Relaxed structures from a DFT study of these cases:
- GaCl3 adsorbed on a full inhibitor layer of butanethiol (bound by BuSH → C4H9S* + ½ H2; 5.9 per nm²) on bare Mo(110)
- the reaction [C4H9S]* + GaCl3 → Cl* + [C4H9S]GaCl2* at a full inhibitor layer of butanethiol (bound by BuSH → C4H9S* + ½ H2; 5.9 per nm²) on bare Mo(110)
- the reaction GaCl3 → GaCl2* + Cl* at a full inhibitor layer of butanethiol (bound by BuSH → C4H9S* + ½ H2; 5.9 per nm²) on bare Mo(110)
- GaCl3 adsorbed on a full inhibitor layer of butanethiol (bound by BuSH → C4H9S* + ½ H2; 5.9 per nm²), less one molecule per cell, on bare Mo(110)
- the reaction GaCl3 → GaCl2* + Cl* at a full inhibitor layer of butanethiol (bound by BuSH → C4H9S* + ½ H2; 5.9 per nm²), less one molecule per cell, on bare Mo(110)
- the reaction [C4H9S]* + GaCl3 → Cl* + [C4H9S]GaCl2* at a full inhibitor layer of butanethiol (bound by BuSH → C4H9S* + ½ H2; 5.9 per nm²), less one molecule per cell, on bare Mo(110)

They can include metastable forms and reference structures, such as a clean host or a free molecule. Learned potentials proposed many of the starting structures, and made any amorphous part.

A slab (C36Cl3GaH81Mo88S9), relaxed in r2SCAN+rVV10 with the first 44 atoms held:
218
Lattice="12.9631 0 0 -6.1003 11.8623 0 0 0 30" pbc="T T F"
Mo 6.482 0 6
Mo 9.15 0.539 6
Mo 11.819 1.078 6
Mo 1.525 1.618 6
Mo 4.194 2.157 6
Mo 6.863 2.696 6
Mo 9.532 3.235 6
Mo -0.762 3.774 6
Mo 1.906 4.314 6
Mo 4.575 4.853 6
Mo 7.244 5.392 6
Mo -3.05 5.931 6
Mo -0.381 6.47 6
Mo 2.288 7.01 6
Mo 4.957 7.549 6
Mo 7.625 8.088 6
Mo -2.669 8.627 6
Mo 0 9.166 6
Mo 2.669 9.706 6
Mo 5.338 10.245 6
Mo -4.957 10.784 6
Mo -2.288 11.323 6
Mo 0 0 8.223
Mo 2.669 0.539 8.223
Mo 5.338 1.078 8.223
Mo 8.007 1.618 8.223
Mo 10.676 2.157 8.223
Mo 0.381 2.696 8.223
Mo 3.05 3.235 8.223
Mo 5.719 3.774 8.223
Mo 8.388 4.314 8.223
Mo -1.906 4.853 8.223
Mo 0.763 5.392 8.223
Mo 3.431 5.931 8.223
Mo 6.1 6.47 8.223
Mo 8.769 7.01 8.223
Mo -1.525 7.549 8.223
Mo 1.144 8.088 8.223
Mo 3.813 8.627 8.223
Mo 6.482 9.166 8.223
Mo -3.813 9.706 8.223
Mo -1.144 10.245 8.223
Mo 1.525 10.784 8.223
Mo 4.194 11.323 8.223
Mo 11.794 1.099 10.42
Mo 1.541 1.605 10.441
Mo 6.839 2.719 10.437
Mo 1.885 4.343 10.443
Mo -3.059 5.953 10.438
Mo 7.61 8.097 10.445
Mo -2.658 8.617 10.448
Mo 2.653 9.713 10.428
Mo 5.348 10.225 10.443
Mo -4.949 10.783 10.45
Mo -2.303 11.337 10.422
Mo 0.394 11.844 10.435
Mo 9.148 0.54 10.453
Mo 4.183 2.159 10.463
Mo 9.541 3.236 10.475
Mo -0.774 3.777 10.469
Mo 4.565 4.852 10.453
Mo 7.241 5.385 10.46
Mo -0.4 6.474 10.457
Mo 2.288 6.996 10.46
Mo 4.97 7.543 10.467
Mo 0.013 9.163 10.461
Mo 6.855 11.859 12.544
Mo 5.337 1.043 12.576
Mo 7.978 1.592 12.555
Mo 0.378 2.665 12.572
Mo 3.075 3.204 12.591
Mo 8.381 4.334 12.644
Mo -1.879 4.818 12.629
Mo 6.108 6.471 12.597
Mo 8.81 6.976 12.614
Mo 1.161 8.077 12.59
Mo 3.834 8.602 12.58
Mo -3.777 9.684 12.558
Mo -1.123 10.235 12.568
Mo 4.212 11.281 12.561
Mo 5.759 3.77 12.69
Mo 0.826 5.376 12.674
Mo 3.428 5.918 12.687
Mo -1.513 7.53 12.698
Mo 6.511 9.18 12.732
Mo 1.543 10.788 12.739
Mo 2.633 0.495 12.769
Mo 10.628 2.096 12.762
S 9.192 0.628 14.381
S 3.96 1.891 14.389
S -1.022 3.412 14.404
S 0.196 9.523 14.44
S -4.899 10.939 14.385
S 5.183 8.003 14.472
S -2.824 6.679 14.626
S 7.155 3.809 14.713
S 2.19 5.244 14.706
H 7.347 6.108 15.518
H 2.339 7.503 15.616
H -2.648 8.898 15.606
H 5.122 10 15.765
H 0.145 11.441 15.83
H 0.966 0.839 15.93
C 7.079 5.156 15.984
C 2.092 6.528 16.043
C -2.888 7.916 16.022
H 8.979 2.264 16.059
H 3.891 3.527 16.063
H -1.09 4.999 16.13
C 5.053 8.953 16.073
C 0.078 10.381 16.091
C -5.094 11.623 16.106
C 9.042 1.178 16.151
C 3.87 2.439 16.157
C -1.119 3.91 16.189
H 6.037 5.213 16.317
H 1.047 6.548 16.37
H -3.93 7.923 16.352
H 4.035 8.766 16.426
H -0.937 10.18 16.443
H 6.884 11.292 16.442
H 8.065 0.816 16.481
H 5.944 2.066 16.529
H 2.88 2.152 16.518
H 10.851 3.614 16.533
H 11.122 1.006 16.637
H 0.953 3.543 16.597
H 9.047 4.817 16.734
H 7.085 8.76 16.721
H 2.119 10.131 16.693
H -3.026 11.478 16.65
H 4.058 6.182 16.816
H -0.917 7.546 16.775
C 10.153 0.748 17.08
C 4.988 1.948 17.052
C -0.016 3.389 17.087
C 8.02 4.786 17.117
C -1.952 7.495 17.139
C 6.079 8.577 17.117
C 1.117 9.966 17.109
C -4.005 11.247 17.086
C 3.022 6.115 17.171
H 4.045 11.522 17.205
H 4.869 0.884 17.278
H -0.128 2.313 17.252
H 6.017 7.505 17.324
H 1.035 8.893 17.307
H -4.02 10.168 17.266
H 7.833 3.746 17.411
H 2.849 5.057 17.402
H -2.139 6.444 17.388
H 5.139 3.827 18.077
H 8.121 6.71 18.074
H 1.925 1.214 18.196
H 0.084 5.203 18.226
H 3.011 7.986 18.236
H -1.947 9.387 18.173
H 5.925 10.436 18.183
H 1.02 11.819 18.181
H 10.014 2.519 18.291
C 5.003 2.772 18.339
C 1.909 0.139 18.402
C 9.995 1.434 18.44
C -0.045 4.133 18.424
C 7.909 5.673 18.35
C -2.098 8.329 18.407
C 5.874 9.366 18.409
C 0.958 10.75 18.411
C 2.857 6.925 18.451
H 6.873 5.662 18.712
H 9.003 1.202 18.842
H 7.079 2.299 18.838
H 4.031 2.705 18.84
H 1.822 6.833 18.802
H -3.128 8.244 18.771
H 4.859 9.186 18.78
H -0.047 10.586 18.815
H -5.192 11.787 18.795
H -1.039 4.028 18.875
H 2.011 3.717 18.976
H 12.055 1.22 19.078
H 9.885 5.248 19.129
H 3.007 10.485 19.062
H -2.14 11.834 19.094
H 4.851 6.581 19.224
H -0.098 8 19.173
H 7.901 9.194 19.155
C 6.098 2.369 19.313
C 1.012 3.668 19.417
C 11.05 1.04 19.464
C 8.846 5.239 19.469
C -1.134 7.906 19.507
C 6.878 9.032 19.503
C 1.996 10.395 19.467
C -3.156 11.676 19.467
C 3.812 6.479 19.55
H 5.898 1.36 19.717
H 0.841 2.637 19.733
H 4.877 11.844 19.722
H 8.62 4.223 19.805
H 3.649 5.431 19.813
H -1.297 6.864 19.794
H 6.796 7.988 19.812
H 1.868 9.369 19.818
H -3.223 10.636 19.793
H 6.193 3.11 20.111
H 2.812 0.444 20.349
H 1.016 4.293 20.313
H 8.776 5.899 20.337
H 1.924 11.051 20.337
H 10.938 1.615 20.385
H -1.251 8.524 20.401
H 6.726 9.656 20.386
H 3.691 7.073 20.459
Ga 5.673 1.589 22.028
Cl -0.653 11.347 21.955
Cl 3.941 2.805 22.068
Cl 7.563 2.362 22.577

A slab (C36Cl3GaH81Mo88S9), relaxed in r2SCAN+rVV10 with the first 44 atoms held:
218
Lattice="12.9631 0 0 -6.1003 11.8623 0 0 0 30" pbc="T T F"
Mo 6.482 0 6
Mo 9.15 0.539 6
Mo 11.819 1.078 6
Mo 1.525 1.618 6
Mo 4.194 2.157 6
Mo 6.863 2.696 6
Mo 9.532 3.235 6
Mo -0.762 3.774 6
Mo 1.906 4.314 6
Mo 4.575 4.853 6
Mo 7.244 5.392 6
Mo -3.05 5.931 6
Mo -0.381 6.47 6
Mo 2.288 7.01 6
Mo 4.957 7.549 6
Mo 7.625 8.088 6
Mo -2.669 8.627 6
Mo 0 9.166 6
Mo 2.669 9.706 6
Mo 5.338 10.245 6
Mo -4.957 10.784 6
Mo -2.288 11.323 6
Mo 0 0 8.223
Mo 2.669 0.539 8.223
Mo 5.338 1.078 8.223
Mo 8.007 1.618 8.223
Mo 10.676 2.157 8.223
Mo 0.381 2.696 8.223
Mo 3.05 3.235 8.223
Mo 5.719 3.774 8.223
Mo 8.388 4.314 8.223
Mo -1.906 4.853 8.223
Mo 0.763 5.392 8.223
Mo 3.431 5.931 8.223
Mo 6.1 6.47 8.223
Mo 8.769 7.01 8.223
Mo -1.525 7.549 8.223
Mo 1.144 8.088 8.223
Mo 3.813 8.627 8.223
Mo 6.482 9.166 8.223
Mo -3.813 9.706 8.223
Mo -1.144 10.245 8.223
Mo 1.525 10.784 8.223
Mo 4.194 11.323 8.223
Mo 9.148 0.544 10.447
Mo 11.795 1.1 10.422
Mo 1.545 1.607 10.445
Mo 6.838 2.718 10.433
Mo 1.887 4.347 10.446
Mo 9.9 5.94 10.443
Mo 7.613 8.093 10.449
Mo -2.654 8.62 10.44
Mo 2.653 9.716 10.425
Mo 5.352 10.222 10.438
Mo -4.952 10.785 10.447
Mo -2.304 11.335 10.425
Mo 0.392 11.847 10.436
Mo 4.181 2.163 10.467
Mo 9.551 3.246 10.498
Mo -0.764 3.768 10.464
Mo 4.558 4.858 10.452
Mo 7.242 5.378 10.453
Mo -0.415 6.465 10.477
Mo 2.286 7.001 10.461
Mo 4.966 7.543 10.467
Mo 0.015 9.17 10.459
Mo 6.852 11.86 12.535
Mo 5.332 1.042 12.578
Mo 7.968 1.596 12.558
Mo 0.372 2.678 12.569
Mo 3.085 3.208 12.603
Mo 6.11 6.469 12.602
Mo 8.769 6.981 12.593
Mo -1.517 7.53 12.627
Mo 1.155 8.086 12.596
Mo 3.836 8.61 12.575
Mo -3.763 9.681 12.56
Mo -1.123 10.235 12.585
Mo 4.213 11.279 12.56
Mo 5.761 3.776 12.678
Mo 8.358 4.322 12.657
Mo 0.831 5.394 12.672
Mo 3.429 5.922 12.705
Mo 6.51 9.184 12.742
Mo 1.553 10.798 12.726
Mo 2.615 0.492 12.765
Mo 10.619 2.094 12.754
Mo -1.902 4.847 12.756
S 9.191 0.605 14.368
S 3.918 1.842 14.393
S -1.005 3.335 14.423
S 5.178 7.937 14.445
S 0.26 9.574 14.434
S -4.925 10.873 14.352
S -2.802 6.417 14.522
S 7.139 3.696 14.705
S 2.172 5.212 14.712
H -2.193 8.479 15.589
H 7.347 5.936 15.665
H -0.893 7.285 15.725
H 2.348 7.453 15.655
C -1.968 7.442 15.852
H 5.175 9.845 15.85
H 0.254 11.471 15.855
H 0.97 0.635 16.044
C 9.118 1.148 16.141
H 9.123 2.236 16.06
H 3.765 3.408 16.135
H -0.861 4.999 16.085
C 7.025 4.966 16.053
C 2.084 6.477 16.069
C 5.099 8.784 16.104
C 0.189 10.406 16.095
C -5.061 11.409 16.123
C 3.782 2.317 16.181
C -1.031 3.926 16.183
H 5.967 5.03 16.327
H 1.039 6.513 16.396
H 8.131 0.846 16.5
H 2.8 1.977 16.518
H 10.911 3.768 16.538
H 4.087 8.594 16.471
H -0.817 10.2 16.472
H 6.942 11.029 16.477
H -2.967 11.267 16.547
H 11.197 0.853 16.558
H 5.865 2.001 16.569
H 0.996 3.43 16.638
H 7.146 8.494 16.685
H 2.242 10.153 16.656
H 8.936 4.54 16.904
H 4.034 6.075 16.859
C 10.23 0.644 17.032
C -3.917 10.981 17.014
C 4.905 1.824 17.07
C 0.008 3.315 17.098
C 6.143 8.349 17.108
H -3.902 9.889 17.111
C 1.248 9.964 17.079
H 4.066 11.42 17.15
H 4.822 0.746 17.237
H -0.168 2.243 17.225
C 7.885 4.487 17.212
C 2.993 6.039 17.205
H 1.176 8.884 17.236
C -2.42 7.112 17.26
H 6.043 7.277 17.304
H 7.678 3.426 17.392
H 2.787 4.987 17.437
H -2.335 6.037 17.449
H -3.48 7.366 17.376
H -0.522 7.663 18.102
H -1.708 8.949 18.12
H 4.979 3.647 18.199
H 6.068 10.201 18.195
H 1.157 11.773 18.222
H 2.058 0.863 18.258
H 10.238 2.409 18.257
H 0.126 5.092 18.298
H 7.895 6.315 18.342
C -1.583 7.874 18.286
H 3.034 7.914 18.257
C 10.154 1.326 18.399
C 4.869 2.575 18.4
C 6 9.131 18.414
C 1.091 10.696 18.41
C -4.055 11.637 18.388
C -0.021 4.016 18.458
C 7.701 5.254 18.514
C 2.84 6.861 18.478
H 9.159 1.159 18.828
H 6.653 5.185 18.832
H 1.798 6.813 18.818
H 4.993 8.973 18.817
H 0.081 10.519 18.799
H -5.042 11.397 18.799
H 6.942 2.122 18.932
H 3.888 2.451 18.871
H -1.02 3.91 18.899
H 12.213 0.95 18.959
H 2.029 3.601 19.018
H -1.985 11.435 19.002
H 8.045 8.834 19.067
H 3.129 10.358 19.065
H 9.661 4.821 19.325
H 4.812 6.459 19.276
C 11.213 0.853 19.385
C 5.947 2.144 19.382
C 1.025 3.501 19.436
C -2.987 11.231 19.388
C 7.031 8.762 19.471
C 2.114 10.296 19.464
C 8.613 4.743 19.623
C 3.768 6.394 19.591
H -3.035 10.165 19.619
H 5.757 1.117 19.734
H 0.868 2.446 19.672
C -1.921 7.531 19.73
H 4.967 11.667 19.652
H 6.888 7.739 19.826
H 1.95 9.271 19.803
H 8.416 3.694 19.854
H 3.567 5.355 19.864
H -2.985 7.673 19.935
H -1.682 6.488 19.951
H 6.004 2.85 20.217
H 11.185 1.437 20.307
H 6.971 9.426 20.336
H 2.059 10.945 20.341
H -3.102 11.775 20.327
H 1.002 4.057 20.375
H -1.36 8.158 20.427
H 8.489 5.314 20.546
H 3.656 7.002 20.492
Cl -0.552 11.058 21.977
Ga 5.497 1.31 22.107
Cl 3.633 2.316 22.064
Cl 7.239 2.308 22.781

A slab (C36Cl3GaH81Mo88S9), relaxed in r2SCAN+rVV10 with the first 44 atoms held:
218
Lattice="12.9631 0 0 -6.1003 11.8623 0 0 0 30" pbc="T T F"
Mo 6.482 0 6
Mo 9.15 0.539 6
Mo 11.819 1.078 6
Mo 1.525 1.618 6
Mo 4.194 2.157 6
Mo 6.863 2.696 6
Mo 9.532 3.235 6
Mo -0.762 3.774 6
Mo 1.906 4.314 6
Mo 4.575 4.853 6
Mo 7.244 5.392 6
Mo -3.05 5.931 6
Mo -0.381 6.47 6
Mo 2.288 7.01 6
Mo 4.957 7.549 6
Mo 7.625 8.088 6
Mo -2.669 8.627 6
Mo 0 9.166 6
Mo 2.669 9.706 6
Mo 5.338 10.245 6
Mo -4.957 10.784 6
Mo -2.288 11.323 6
Mo 0 0 8.223
Mo 2.669 0.539 8.223
Mo 5.338 1.078 8.223
Mo 8.007 1.618 8.223
Mo 10.676 2.157 8.223
Mo 0.381 2.696 8.223
Mo 3.05 3.235 8.223
Mo 5.719 3.774 8.223
Mo 8.388 4.314 8.223
Mo -1.906 4.853 8.223
Mo 0.763 5.392 8.223
Mo 3.431 5.931 8.223
Mo 6.1 6.47 8.223
Mo 8.769 7.01 8.223
Mo -1.525 7.549 8.223
Mo 1.144 8.088 8.223
Mo 3.813 8.627 8.223
Mo 6.482 9.166 8.223
Mo -3.813 9.706 8.223
Mo -1.144 10.245 8.223
Mo 1.525 10.784 8.223
Mo 4.194 11.323 8.223
Mo 6.517 0.002 10.445
Mo 9.111 0.566 10.435
Mo 4.184 2.16 10.436
Mo 6.842 2.727 10.448
Mo 1.875 4.32 10.395
Mo 4.547 4.842 10.441
Mo -0.417 6.489 10.427
Mo 2.3 7.015 10.43
Mo 7.65 8.061 10.378
Mo 0.018 9.171 10.425
Mo -2.321 11.349 10.399
Mo 11.811 1.069 10.476
Mo 1.514 1.595 10.487
Mo 9.525 3.244 10.466
Mo -0.76 3.764 10.456
Mo 7.236 5.383 10.476
Mo -3.008 5.935 10.452
Mo 4.964 7.545 10.509
Mo -2.674 8.609 10.464
Mo 2.71 9.721 10.513
Mo 5.336 10.261 10.482
Mo -4.961 10.784 10.509
Mo 5.338 1.03 12.517
Mo 0.799 5.369 12.527
Mo 1.187 8.06 12.522
Mo -1.177 10.262 12.508
Mo 10.691 2.195 12.591
Mo 3.018 3.212 12.581
Mo 8.407 4.307 12.556
Mo 3.4 5.89 12.621
Mo 6.044 6.335 12.641
Mo 6.664 8.928 12.576
Mo -3.744 9.74 12.599
Mo 0.365 2.688 12.662
Mo 5.721 3.715 12.738
Mo -1.863 4.852 12.702
Mo 8.782 7.015 12.692
Mo -1.459 7.606 12.719
Mo 3.82 8.675 12.693
Mo 4.025 11.519 12.683
Mo 6.894 11.776 12.745
Mo 2.711 0.57 12.775
Mo 8.025 1.619 12.758
Mo 1.388 10.742 12.763
S 5.442 10.301 14.095
S -0.066 9.214 14.33
S 4.159 2.039 14.36
S -1.157 3.22 14.537
S 7.356 3.357 14.55
S 1.973 4.835 14.536
S -2.633 6.51 14.497
Cl 7.176 7.484 14.546
S -4.426 11.185 14.55
S 8.541 0.099 14.573
Ga 4.424 6.355 14.877
Cl 3.186 8.336 15.351
H 10.899 1.279 15.558
H 7.566 5.403 15.739
H 9.1 4.516 15.772
C 8.021 4.434 15.927
H 0.129 5.407 15.94
H 1.366 6.685 15.946
H -3.139 8.377 15.907
C 5.36 10.476 15.916
C 11.083 2.269 15.972
H 4.503 3.664 16.031
H -0.651 10.826 15.956
C 4.041 2.679 16.094
C 1.197 5.614 16.056
C -3.087 7.305 16.115
C -0.527 9.744 16.054
H 4.292 10.468 16.093
H 5.743 11.479 16.1
H 2.155 0.999 16.202
H 10.114 2.721 16.193
H -1.511 9.313 16.225
C 1.681 0.022 16.282
H 7.898 1.545 16.322
H 2.972 2.825 16.256
H 8.864 6.962 16.326
C 8.038 0.467 16.354
H 7.059 0.006 16.46
H 0.629 0.185 16.504
H 5.686 8.449 16.516
H 7.12 9.447 16.609
C 6.041 9.442 16.775
H 0.074 2.269 16.876
H 1.457 9.706 16.855
H 5.754 1.785 17.026
Cl 5.073 6.026 16.99
H -1.154 7.247 17.082
C 0.462 9.356 17.127
H 9.998 0.398 17.225
H 4.281 0.855 17.231
C 4.679 1.873 17.2
C -0.974 2.232 17.195
H 2.856 4.89 17.203
H 0.545 8.268 17.18
H -2.718 10.938 17.223
C 7.667 3.955 17.317
C 1.789 5.06 17.339
C -2.185 6.94 17.269
H 6.595 3.758 17.371
H -2.165 5.851 17.367
H -4.202 10.026 17.359
C -3.796 11.04 17.378
C 8.991 0.058 17.461
H 8.181 3.02 17.537
H 2.944 10.831 17.535
H 1.346 4.086 17.568
H 11.866 1.261 17.696
H -0.953 4.294 17.784
H 7.612 5.951 18.082
C -1.228 3.329 18.219
H 2.03 6.987 18.215
C 5.711 9.689 18.245
H 10.661 3.379 18.438
C 8.044 4.989 18.371
H 9.129 5.115 18.372
H 4.627 9.594 18.374
H -0.012 11.001 18.424
C 4.42 2.581 18.533
H 4.776 3.614 18.459
C 1.632 6.013 18.519
H -2.65 8.655 18.472
C 0.06 9.909 18.49
H 5.961 10.721 18.517
H 9.183 7.344 18.643
C -2.715 7.568 18.557
H 2.429 0.835 18.74
H 3.339 2.664 18.689
H 0.568 6.161 18.741
H -0.945 9.563 18.74
C -4.074 11.68 18.741
C 8.618 0.629 18.832
H 8.545 1.716 18.765
H -5.157 11.792 18.862
H 6.077 7.694 18.992
H 7.496 8.739 19.018
H 7.629 0.278 19.132
C 6.416 8.715 19.177
H 0.61 2.948 19.304
H 2.054 9.732 19.328
C -0.452 3.101 19.51
H 10.633 0.635 19.627
H 6.159 1.894 19.619
H 3.445 5.472 19.558
C 1.022 9.506 19.6
C 5.072 1.894 19.721
H 4.746 0.855 19.809
H 6.484 4.555 19.811
C 7.573 4.63 19.772
C 2.374 5.548 19.765
C -2.002 7.095 19.813
H -0.937 7.334 19.785
H 0.97 8.434 19.792
H -2.433 10.766 19.834
C 9.639 0.279 19.907
H -2.094 6.011 19.927
C -3.511 10.912 19.929
H -0.812 2.212 20.033
H -3.97 9.927 20.023
H 7.984 3.671 20.101
H 2.027 4.57 20.102
H 3.612 11.064 20.063
H -0.539 3.949 20.192
H 6.226 8.954 20.226
H 7.881 5.388 20.496
H 0.799 10.025 20.535
H 2.244 6.25 20.592
H 4.827 2.402 20.657
H -2.423 7.561 20.707
H 9.376 0.738 20.862
H -3.69 11.452 20.861

A slab (C36Cl3GaH81Mo88S9), relaxed in r2SCAN+rVV10 with the first 44 atoms held:
218
Lattice="12.9631 0 0 -6.1003 11.8623 0 0 0 30" pbc="T T F"
Mo 6.482 0 6
Mo 9.15 0.539 6
Mo 11.819 1.078 6
Mo 1.525 1.618 6
Mo 4.194 2.157 6
Mo 6.863 2.696 6
Mo 9.532 3.235 6
Mo -0.762 3.774 6
Mo 1.906 4.314 6
Mo 4.575 4.853 6
Mo 7.244 5.392 6
Mo -3.05 5.931 6
Mo -0.381 6.47 6
Mo 2.288 7.01 6
Mo 4.957 7.549 6
Mo 7.625 8.088 6
Mo -2.669 8.627 6
Mo 0 9.166 6
Mo 2.669 9.706 6
Mo 5.338 10.245 6
Mo -4.957 10.784 6
Mo -2.288 11.323 6
Mo 0 0 8.223
Mo 2.669 0.539 8.223
Mo 5.338 1.078 8.223
Mo 8.007 1.618 8.223
Mo 10.676 2.157 8.223
Mo 0.381 2.696 8.223
Mo 3.05 3.235 8.223
Mo 5.719 3.774 8.223
Mo 8.388 4.314 8.223
Mo -1.906 4.853 8.223
Mo 0.763 5.392 8.223
Mo 3.431 5.931 8.223
Mo 6.1 6.47 8.223
Mo 8.769 7.01 8.223
Mo -1.525 7.549 8.223
Mo 1.144 8.088 8.223
Mo 3.813 8.627 8.223
Mo 6.482 9.166 8.223
Mo -3.813 9.706 8.223
Mo -1.144 10.245 8.223
Mo 1.525 10.784 8.223
Mo 4.194 11.323 8.223
Mo 11.811 1.103 10.433
Mo 4.197 2.144 10.447
Mo 6.848 2.719 10.43
Mo 1.896 4.316 10.432
Mo -3.02 5.936 10.435
Mo -0.4 6.492 10.41
Mo 2.296 7.005 10.437
Mo 7.615 8.098 10.445
Mo -2.661 8.602 10.428
Mo 0.01 9.168 10.429
Mo -4.973 10.783 10.45
Mo -2.311 11.352 10.392
Mo 6.523 0.008 10.461
Mo 9.143 0.522 10.47
Mo 1.551 1.631 10.501
Mo 9.508 3.226 10.464
Mo -0.756 3.751 10.45
Mo 4.53 4.839 10.457
Mo 7.245 5.415 10.469
Mo 4.976 7.562 10.527
Mo 2.675 9.702 10.471
Mo 5.339 10.242 10.481
Mo 0.779 5.396 12.504
Mo -3.744 9.699 12.507
Mo -1.146 10.276 12.5
Mo -0.005 0.023 12.565
Mo 5.303 1.046 12.56
Mo 10.699 2.154 12.634
Mo 5.728 3.801 12.605
Mo 8.423 4.324 12.577
Mo -1.914 4.884 12.567
Mo 6.069 6.407 12.604
Mo 1.173 8.062 12.567
Mo 3.771 8.613 12.636
Mo 4.203 11.348 12.6
Mo 0.316 2.739 12.714
Mo 8.822 7.007 12.674
Mo -1.461 7.612 12.722
Mo 1.467 10.757 12.737
Mo 2.603 0.471 12.76
Mo 7.987 1.643 12.753
Mo 3.088 3.158 12.762
Mo 3.434 5.921 12.755
Mo 6.492 9.313 12.942
S 7.237 3.298 14.436
S 1.967 4.607 14.397
S -2.595 6.32 14.434
S -0.127 9.234 14.357
S -4.872 10.748 14.363
S 8.707 0.156 14.496
S 3.913 1.618 14.455
Cl 7.274 7.341 14.529
S -1.189 2.898 14.691
S 4.858 9.122 14.775
Ga 4.137 6.864 15.06
H 12.094 0.648 15.338
C 11.715 1.505 15.898
H 7.904 5.008 15.945
H -1.876 9.669 15.872
H 6.946 0.702 16.007
H 0.729 5.748 15.999
C -0.802 9.806 16.007
H -0.618 10.88 15.988
H 4.616 11.14 15.964
H 10.655 1.342 16.078
H 8.89 3.537 16.137
C 7.869 3.921 16.055
H 0.429 4.006 16.078
C 1.201 4.773 16.107
Cl 2.276 7.67 16.132
C 7.86 0.127 16.177
C 3.555 2.077 16.206
H 2.467 2.172 16.224
C -2.85 6.845 16.189
C 4.38 10.119 16.235
C -5.013 10.958 16.203
H 3.985 3.075 16.312
H 9.032 6.955 16.294
H -2.405 7.835 16.254
H 3.302 9.996 16.27
H 1.499 10.941 16.32
H 1.591 0.044 16.397
H 6.884 11.103 16.351
H -3.483 9.613 16.933
H 0.53 1.976 17.033
H 5.967 3.907 17.014
Cl 5.274 6.301 16.966
H 7.854 8.957 16.99
H 10.235 4.921 17.136
C -4.524 9.87 17.136
H 3.665 0.137 17.155
H 5.148 1.07 17.238
C -0.515 1.697 17.213
C 6.974 3.537 17.213
H 3.046 5.149 17.175
H -1.223 5.827 17.168
H -0.447 8.071 17.238
C 4.058 1.149 17.295
H 8.864 1.705 17.257
H 6.912 2.454 17.307
C -2.309 5.923 17.257
C -0.262 9.15 17.258
H 0.824 9.249 17.294
H 9.618 0.138 17.43
C 8.652 0.64 17.366
C 2.062 4.713 17.351
H 5.797 8.951 17.4
C 5.02 9.7 17.563
H 12.491 0.715 17.699
H 2.218 3.678 17.65
H -1.032 3.687 17.86
H 5.513 10.582 17.986
C -1.136 2.66 18.213
H 1.191 6.476 18.223
H 3.553 8.275 18.227
H 10.751 2.467 18.281
H 7.605 5.232 18.344
C 7.485 4.157 18.509
C 1.416 5.45 18.525
H -1.937 9.675 18.52
C -0.847 9.773 18.518
H -0.647 10.846 18.501
C -2.691 6.502 18.617
H 9.189 6.657 18.635
C 4.044 9.17 18.61
C -4.667 10.38 18.577
C 7.921 0.391 18.683
H 6.973 0.937 18.69
C 3.647 1.705 18.663
H 2.552 1.756 18.701
H 3.999 2.739 18.732
H 8.484 3.762 18.729
H -2.249 7.498 18.699
H 7.312 10.841 18.69
H -3.948 11.19 18.731
H 1.558 11.193 18.745
H 0.466 4.972 18.779
H 3.255 9.913 18.775
H 0.577 2.708 19.545
H 5.582 4.394 19.5
H 3.279 5.955 19.497
H 7.773 8.487 19.491
C -0.497 2.501 19.587
C 6.556 3.937 19.693
C 2.333 5.464 19.741
H -3.497 8.926 19.708
C -4.51 9.325 19.662
H 10.251 4.666 19.772
C -2.282 5.668 19.821
H 5.459 8.04 19.784
H -0.468 8.093 19.846
C -0.262 9.165 19.787
H 0.825 9.284 19.809
H 9.696 0.228 19.914
C 8.753 0.782 19.897
C 4.146 0.931 19.877
H 5.235 0.864 19.895
H 8.994 1.847 19.889
H 6.399 2.874 19.889
H -1.198 5.563 19.884
C 4.743 8.853 19.923
H -2.343 11.773 19.904
H -0.62 1.478 19.953
H 2.563 4.448 20.077
H -0.932 3.175 20.326
H 5.29 9.718 20.311
H 6.961 4.385 20.603
H 1.879 5.997 20.58
H -4.744 9.746 20.642
H -2.625 6.133 20.748
H 4.029 8.538 20.687
H -0.672 9.636 20.683
H 8.223 0.568 20.828
H 3.833 1.43 20.796
